Relaxed surfaces of Cs3In4B4N4 (P-6m2)

Miller indices refer to the conventional cell with roughly a = 5.0 Å, c = 18.1 Å. A slab's termination, or an adsorbate's site, needn't be the most stable one. Unless it was free, the lattice is the bulk crystal's, which may come from another functional.

A (0001) slab (4 B, 3 Cs, 4 In and 4 N atoms, net moment 0.1 μB), relaxed in r2SCAN+rVV10 with the first 3 atoms held:
15
Lattice="5.0092 0 0 -2.5046 4.3381 0 0 0 31.0605" pbc="T T F"
Cs 0 0 13.839
In 2.505 1.446 16.873
In 0 2.892 16.866
Cs 0 0 8.119
In 2.505 1.446 10.802
In 0 2.892 10.802
Cs 0 0 19.499
N 1.252 0.723 22.916
N 3.758 0.723 22.916
B 0 1.447 22.926
B 2.505 1.446 22.905
N 0 2.892 22.923
N 2.505 2.893 22.916
B -1.252 3.615 22.926
B 1.252 3.615 22.926

A (11-22) slab (20 B, 15 Cs, 20 In and 20 N atoms, net moment 6.8 μB), relaxed in r2SCAN+rVV10 with the first 25 atoms held:
75
Lattice="8.6762 0 0 0 18.7438 0 0 0 29.0537" pbc="T T F"
In 7.23 10.949 12.922
In 1.446 10.956 12.924
Cs 0 1.92 13.017
N 0.722 17.071 13.319
B 3.614 17.071 13.319
N 5.06 17.07 13.321
B 7.952 17.07 13.321
Cs 4.338 13.477 13.623
In 2.892 4.448 13.718
In 5.784 4.441 13.716
Cs 0 7.364 14.527
B 1.446 16.736 14.527
N 2.894 16.736 14.527
B 5.786 16.736 14.527
N 7.23 16.736 14.527
In 2.892 10.28 15.336
In 5.784 10.287 15.337
Cs 4.338 1.25 15.431
N 0.722 16.401 15.735
B 3.614 16.401 15.735
N 5.06 16.401 15.732
B 7.952 16.401 15.732
Cs 0 12.808 16.037
In 1.446 3.771 16.13
In 7.23 3.778 16.132
Cs 8.094 2.037 8.263
In 2.672 6.118 8.733
In 5.418 5.856 9.487
Cs 8.511 8.774 9.495
N 7.263 18.437 9.809
N 2.908 18.456 9.829
B 1.556 18.51 9.923
B 5.896 18.453 9.882
Cs 3.988 2.41 9.965
In 2.739 11.591 10.447
Cs 8.534 14.448 10.372
In 5.544 11.415 10.705
B 3.613 17.915 10.909
B 7.952 17.934 10.917
N 0.733 17.888 10.969
N 5.074 17.906 10.963
In 1.542 5.25 11.241
In 7.357 5.159 11.411
B 1.462 17.448 12.117
N 2.904 17.435 12.135
N 7.24 17.445 12.135
B 5.79 17.466 12.115
Cs 4.232 8.046 12.334
Cs 4.445 6.683 16.727
B 1.44 16.055 16.943
N 2.89 16.08 16.936
N 7.23 16.069 16.938
B 5.784 16.077 16.952
In 1.346 9.575 17.665
In 7.136 9.527 17.828
B 7.95 15.648 18.131
N 0.721 15.651 18.117
B 3.622 15.774 18.136
N 5.07 15.756 18.165
In 3.072 3.326 18.398
In 5.865 3.176 18.579
Cs 0.115 0.647 18.661
Cs 4.564 12.273 18.687
B 1.405 15.124 19.321
N 7.242 15.194 19.294
N 2.863 15.39 19.33
B 5.809 15.338 19.404
Cs 0.095 6.004 19.537
In 3.314 8.873 19.586
N 0.757 14.408 20.319
B 8.058 14.444 20.264
B 3.839 15.155 20.266
In 6.027 8.815 20.399
N 5.081 15.02 20.603
Cs 0.364 11.456 21.316

A (11-21) slab (20 B, 15 Cs, 20 In and 20 N atoms, net moment 4.9 μB), relaxed in r2SCAN+rVV10 with the first 28 atoms held:
75
Lattice="8.6762 0 0 4.3381 18.2349 0 0 0 28.3199" pbc="T T F"
Cs 8.676 8.257 11.911
N 5.06 17.375 11.91
B 7.952 17.375 11.91
N 9.399 17.375 11.913
B 12.291 17.375 11.913
In 2.892 11.255 12.327
In 5.784 11.262 12.328
Cs 8.676 13.853 12.687
B 5.784 17.203 13.152
N 7.232 17.203 13.152
B 10.124 17.203 13.152
N 11.568 17.203 13.152
Cs 4.338 2.317 13.616
In 1.446 4.909 13.976
In 7.23 4.916 13.977
Cs 4.338 7.913 14.392
N 5.06 17.031 14.393
B 7.952 17.031 14.394
N 9.399 17.031 14.391
B 12.291 17.031 14.391
In 7.23 10.911 14.808
In 10.122 10.918 14.809
Cs 4.338 13.509 15.168
B 5.786 16.859 15.633
N 7.23 16.859 15.633
B 10.122 16.859 15.633
N 11.57 16.859 15.633
Cs 8.676 1.973 16.097
Cs 4.224 3.091 7.779
N 7.283 0.038 8.24
N 2.9 0.199 8.261
B 5.922 0.188 8.329
B 6.008 18.152 8.557
In 7.142 5.765 8.953
In 9.947 5.698 9.286
Cs 4.301 8.665 9.268
Cs 4.036 14.142 9.317
B 12.251 17.857 9.393
B 7.979 18.02 9.434
N 5.053 17.749 9.461
N 9.42 18.016 9.479
In 7.081 11.688 9.798
In 9.87 11.422 10.063
B 5.805 17.554 10.695
N 7.246 17.614 10.677
B 10.124 17.642 10.674
N 11.573 17.577 10.682
Cs 8.532 2.553 10.864
In 5.813 5.304 11.45
In 2.955 5.245 11.501
In 5.69 4.627 16.458
In 2.821 4.586 16.59
Cs 8.826 7.603 16.567
N 5.069 16.618 16.847
B 12.298 16.642 16.882
B 7.958 16.718 16.891
N 9.408 16.757 16.867
In 5.657 10.52 17.179
In 2.774 10.541 17.395
B 5.785 16.264 18.12
N 11.569 16.431 18.093
N 7.236 16.516 18.113
B 10.128 16.702 18.177
Cs 9.142 13.692 18.426
In 7.646 4.58 18.533
In 7.745 10.211 19.062
B 12.38 15.78 19.125
In 1.712 4.331 19.243
N 5.069 15.674 19.171
B 8.036 16.782 19.314
N 9.408 16.856 19.368
Cs 4.528 7.29 19.556
Cs 4.825 1.643 19.949
In 10.402 10.151 20.055
Cs 4.884 13.077 20.597

A (10-14) slab (16 B, 12 Cs, 16 In and 16 N atoms, net moment 2.4 μB), relaxed in r2SCAN+rVV10 with the first 26 atoms held:
60
Lattice="5.0092 0 0 0 25.0469 0 0 0 27.8775" pbc="T T F"
In 2.505 3.328 11.318
Cs 2.505 24.48 11.586
N 1.251 19.536 11.851
N 3.758 19.536 11.851
In 0 2.321 12.356
Cs 0 6.513 12.372
In 0 10.698 12.383
B 1.254 18.535 12.894
B 3.756 18.535 12.894
Cs 2.505 13.592 13.158
In 2.505 9.702 13.431
N 0 18.035 13.414
N 2.505 18.034 13.415
In 0 0.323 14.447
B 0 17.032 14.458
B 2.505 17.033 14.457
Cs 0 21.475 14.715
N 1.254 16.531 14.98
N 3.756 16.531 14.98
Cs 2.505 3.507 15.5
In 2.505 7.693 15.511
In 2.505 24.363 15.484
B 1.251 15.529 16.022
B 3.758 15.529 16.022
Cs 0 10.587 16.286
In 0 6.696 16.559
Cs 2.513 1.463 7.311
B 2.504 23.379 8.407
B 0 23.247 8.467
N 1.262 22.676 8.865
N 3.747 22.676 8.865
In 2.508 5.454 9.136
Cs 2.503 9.649 9.232
Cs 0.001 16.681 9.208
In 2.505 13.799 9.387
In 0.003 3.764 9.542
B 1.255 21.57 9.78
B 3.754 21.571 9.78
In 0 12.756 10.271
N 0 21.026 10.279
N 2.505 21.037 10.296
B 0 20.036 11.316
B 2.505 20.039 11.324
N 2.505 15.037 16.524
N 5.009 15.043 16.531
B 2.506 13.916 17.513
B 5.007 13.929 17.524
In 2.504 22.259 17.597
N 1.251 13.399 17.95
N 3.757 13.39 17.952
In 2.544 6.189 18.293
In 0 21.051 18.365
Cs 2.504 17.99 18.465
Cs 5.007 0.261 18.637
In 0.038 4.486 18.65
B 1.255 12.141 18.841
B 3.752 12.12 18.853
N 2.5 11.544 19.157
N 0.003 11.57 19.186
Cs 1.243 9.393 20.482

A (11-22) slab (20 B, 15 Cs, 20 In and 20 N atoms, net moment 6.3 μB), relaxed in r2SCAN+rVV10 with the first 27 atoms held:
75
Lattice="8.6762 0 0 0 18.7438 0 0 0 27.6388" pbc="T T F"
N 0.722 17.071 11.809
B 3.614 17.071 11.809
N 5.06 17.07 11.811
B 7.952 17.07 11.812
Cs 4.338 13.477 12.113
In 2.892 4.448 12.208
In 5.784 4.441 12.206
Cs 0 7.364 13.017
B 1.446 16.736 13.017
N 2.894 16.736 13.017
B 5.786 16.736 13.017
N 7.23 16.736 13.017
In 2.892 10.28 13.826
In 5.784 10.287 13.828
Cs 4.338 1.25 13.921
N 0.722 16.401 14.225
B 3.614 16.401 14.225
N 5.06 16.401 14.223
B 7.952 16.401 14.222
Cs 0 12.808 14.527
In 1.446 3.771 14.62
In 7.23 3.778 14.622
Cs 4.338 6.694 15.431
B 1.448 16.066 15.431
N 2.892 16.066 15.431
B 5.784 16.066 15.431
N 7.232 16.066 15.431
Cs 8.617 8.766 8.147
Cs 4.248 2.783 8.277
N 7.281 18.418 8.277
N 2.901 18.597 8.331
B 5.92 18.553 8.381
B 1.669 18.283 8.586
In 2.736 11.716 8.748
Cs 8.324 14.154 8.77
In 5.458 11.279 9.309
N 0.715 17.766 9.432
B 7.913 17.872 9.375
B 3.641 18.031 9.437
N 5.082 18.015 9.479
In 7.125 5.312 9.817
In 1.266 5.176 10.011
B 1.467 17.409 10.628
N 7.235 17.432 10.618
N 2.908 17.47 10.619
B 5.786 17.495 10.617
Cs 4.223 7.922 10.68
Cs 8.546 1.844 11.26
In 1.543 11.006 11.274
In 7.332 10.931 11.401
In 1.287 9.661 16.123
In 7.067 9.604 16.356
Cs 0.081 0.297 16.536
N 0.731 15.684 16.61
B 7.958 15.71 16.648
N 5.07 15.838 16.647
B 3.62 15.799 16.668
In 5.64 3.173 16.97
In 2.772 3.064 17.153
N 7.231 15.414 17.842
Cs 4.919 12.702 17.945
B 1.45 15.23 17.852
N 2.9 15.49 17.868
B 5.79 15.695 17.948
In 3.389 9.287 17.955
Cs 0.33 6.384 18.205
B 8.041 14.675 18.815
In 7.659 2.892 18.926
N 0.729 14.564 18.852
In 6.019 8.995 18.981
B 3.697 15.688 19.086
N 5.071 15.769 19.147
In 1.669 2.315 19.71
Cs 0.569 11.783 19.896
Cs 4.917 18.629 20.234

A (11-23) slab (20 B, 15 Cs, 20 In and 20 N atoms, net moment 6.4 μB), relaxed in r2SCAN+rVV10 with the first 24 atoms held:
75
Lattice="8.6762 0 0 4.3381 19.5626 0 0 0 27.8012" pbc="T T F"
In 1.446 4.576 11.651
In 7.23 4.582 11.654
Cs 8.676 13.554 12.674
Cs 4.338 7.376 12.816
N 5.06 17.158 12.815
B 7.952 17.158 12.815
N 9.399 17.157 12.817
B 12.291 17.157 12.817
Cs 8.676 1.198 12.959
In 2.892 3.62 13.966
In 5.784 3.614 13.964
In 7.23 10.17 13.979
In 10.122 10.177 13.981
B 5.784 16.677 13.972
N 7.232 16.677 13.972
B 10.124 16.677 13.972
N 11.568 16.677 13.972
Cs 4.338 12.592 14.986
Cs 8.676 6.414 15.129
B 3.614 16.196 15.127
N 5.06 16.195 15.13
B 7.952 16.195 15.13
N 9.399 16.196 15.128
Cs 4.338 0.236 15.271
Cs 8.863 3.172 7.854
Cs 4.304 9.332 8.124
N 9.416 19.166 8.169
N 0.755 0.127 8.501
B 8.056 0.07 8.542
B 8.175 18.979 8.484
In 7.081 12.12 9.052
B 10.144 18.685 9.313
In 5.773 5.647 9.429
N 7.201 18.618 9.379
N 11.58 18.784 9.427
B 5.741 18.864 9.412
In 2.931 5.693 9.474
Cs 4.095 14.52 9.461
In 9.803 11.731 9.633
Cs 4.413 2.129 10.381
Cs 8.622 8.194 10.535
B 7.959 18.087 10.515
N 9.407 18.112 10.489
N 5.058 18.192 10.542
B 12.288 18.196 10.528
In 5.92 11.162 11.519
In 3.016 11.086 11.648
B 10.122 17.636 11.649
B 5.778 17.647 11.657
N 7.228 17.628 11.665
N 11.567 17.636 11.662
In 5.668 9.189 16.213
In 1.362 2.665 16.296
B 5.8 15.673 16.274
N 7.243 15.693 16.262
B 10.13 15.674 16.285
N 11.578 15.685 16.262
In 7.184 2.649 16.356
In 2.808 9.207 16.353
B 3.615 15.081 17.425
N 5.073 15.1 17.363
B 7.952 15.084 17.43
N 9.413 15.124 17.389
Cs 4.352 5.498 17.709
Cs 8.497 11.812 17.762
In 7.398 8.255 18.233
B 5.897 14.358 18.329
In 2.998 1.773 18.412
N 7.249 14.401 18.428
B 10.236 14.508 18.433
N 11.603 14.515 18.505
In 5.833 1.56 18.612
Cs 4.397 18.329 18.558
In 10.197 8.244 18.706
Cs 3.767 12.016 19.812

A (11-23) slab (20 B, 15 Cs, 20 In and 20 N atoms, net moment 6.7 μB), relaxed in r2SCAN+rVV10 with the first 36 atoms held:
75
Lattice="8.6762 0 0 4.3381 19.5626 0 0 0 30.1137" pbc="T T F"
Cs 4.338 7.376 12.672
N 5.06 17.158 12.671
B 7.952 17.158 12.671
N 9.399 17.157 12.674
B 12.291 17.157 12.674
Cs 8.676 1.198 12.815
In 2.892 3.62 13.823
In 5.784 3.614 13.82
In 7.23 10.17 13.835
In 10.122 10.177 13.838
B 5.784 16.677 13.829
N 7.232 16.677 13.829
B 10.124 16.677 13.829
N 11.568 16.677 13.829
Cs 4.338 12.592 14.842
Cs 8.676 6.414 14.985
B 3.614 16.196 14.984
N 5.06 16.195 14.986
B 7.952 16.195 14.986
N 9.399 16.196 14.984
Cs 4.338 0.236 15.127
In 1.446 2.652 16.132
In 7.23 2.658 16.135
In 2.892 9.208 16.147
In 5.784 9.215 16.15
B 5.786 15.715 16.141
N 7.23 15.715 16.141
B 10.122 15.715 16.141
N 11.57 15.715 16.141
Cs 8.676 11.63 17.155
Cs 4.338 5.452 17.297
B 3.614 15.233 17.299
N 5.06 15.234 17.296
B 7.952 15.234 17.296
N 9.399 15.233 17.299
Cs 4.338 18.837 17.44
Cs 7.431 3.56 8.254
In 2.706 3.718 8.897
Cs 8.01 19.344 9.4
Cs 8.783 8.421 10.379
In 4.552 3.428 11.079
In 1.497 4.507 11.409
In 5.758 11.002 11.514
N 7.253 17.597 11.525
In 2.929 11.082 11.554
Cs 8.615 13.934 11.593
B 5.892 17.643 11.582
B 10.248 17.756 11.636
N 11.595 17.775 11.607
In 7.251 4.885 11.737
In 3.151 1.988 18.284
In 7.27 8.123 18.423
In 10.133 8.166 18.444
B 5.788 14.717 18.45
N 7.229 14.711 18.428
B 10.114 14.711 18.445
N 11.567 14.737 18.436
In 5.916 1.586 18.508
B 7.953 14.114 19.544
N 9.398 14.1 19.522
B 3.622 14.228 19.566
N 5.07 14.206 19.592
Cs 4.496 10.592 19.723
Cs 8.709 4.302 19.863
In 3.021 7.075 20.583
B 10.079 13.393 20.626
N 7.241 13.464 20.609
In 5.851 7.06 20.687
B 5.811 13.589 20.745
N 11.539 13.648 20.676
B 8.057 12.578 21.45
N 9.433 12.518 21.494
B 3.838 13.276 21.565
N 5.08 13.084 21.878
Cs 8.921 9.559 22.293

A (11-20) slab (20 B, 15 Cs, 20 In and 20 N atoms, net moment 4.1 μB), relaxed in r2SCAN+rVV10 with the first 30 atoms held:
75
Lattice="8.6762 0 0 0 18.0621 0 0 0 27.6521" pbc="T T F"
N 0.722 0 11.948
B 3.614 0 11.948
N 5.06 0 11.946
B 7.952 0 11.946
B 1.448 0 13.199
N 2.892 0 13.199
B 5.784 0 13.199
N 7.232 0 13.199
Cs 0 3.382 13.199
In 2.892 6.005 13.199
In 5.784 5.998 13.199
Cs 0 9.031 13.199
In 2.892 12.057 13.199
In 5.784 12.064 13.199
Cs 0 14.681 13.199
N 0.722 0 14.45
B 3.614 0 14.45
N 5.06 0 14.453
B 7.952 0 14.453
B 1.446 0 15.704
N 2.894 0 15.704
B 5.786 0 15.704
N 7.23 0 15.704
Cs 4.338 3.382 15.704
In 1.446 5.998 15.704
In 7.23 6.005 15.704
Cs 4.338 9.031 15.704
In 1.446 12.064 15.704
In 7.23 12.057 15.704
Cs 4.338 14.681 15.704
Cs 0.226 3.226 7.505
Cs 0.226 14.836 7.505
In 5.97 5.878 7.923
In 5.97 12.184 7.923
Cs 8.67 9.031 8.021
N 7.258 0 8.136
B 1.567 0 8.197
N 2.935 0 8.157
B 6.007 0 8.483
In 3.239 6.211 8.626
In 3.239 11.851 8.626
N 0.743 0 9.431
B 3.573 0 9.381
B 7.978 0 9.386
N 5.05 0 9.471
Cs 4.297 3.226 10.555
In 7.113 5.9 10.569
In 7.113 12.162 10.569
Cs 4.297 14.836 10.555
B 1.45 0 10.683
N 2.897 0 10.701
B 5.804 0 10.715
N 7.244 0 10.69
In 1.327 6.009 10.723
In 1.327 12.053 10.723
Cs 4.484 9.031 10.914
N 0.728 0 16.945
B 3.63 0 16.942
N 5.075 0 16.956
B 7.959 0 16.968
In 5.659 6.078 18.069
In 5.659 11.984 18.069
N 2.88 0 18.178
N 7.254 0 18.217
In 2.842 6.039 18.199
In 2.842 12.023 18.199
B 1.411 0 18.258
B 5.809 0 18.278
Cs 8.656 9.031 18.383
B 3.842 0 19.163
Cs 8.622 3.414 19.215
Cs 8.622 14.648 19.215
N 0.762 0 19.485
N 5.086 0 19.509
B 8.064 0 19.457
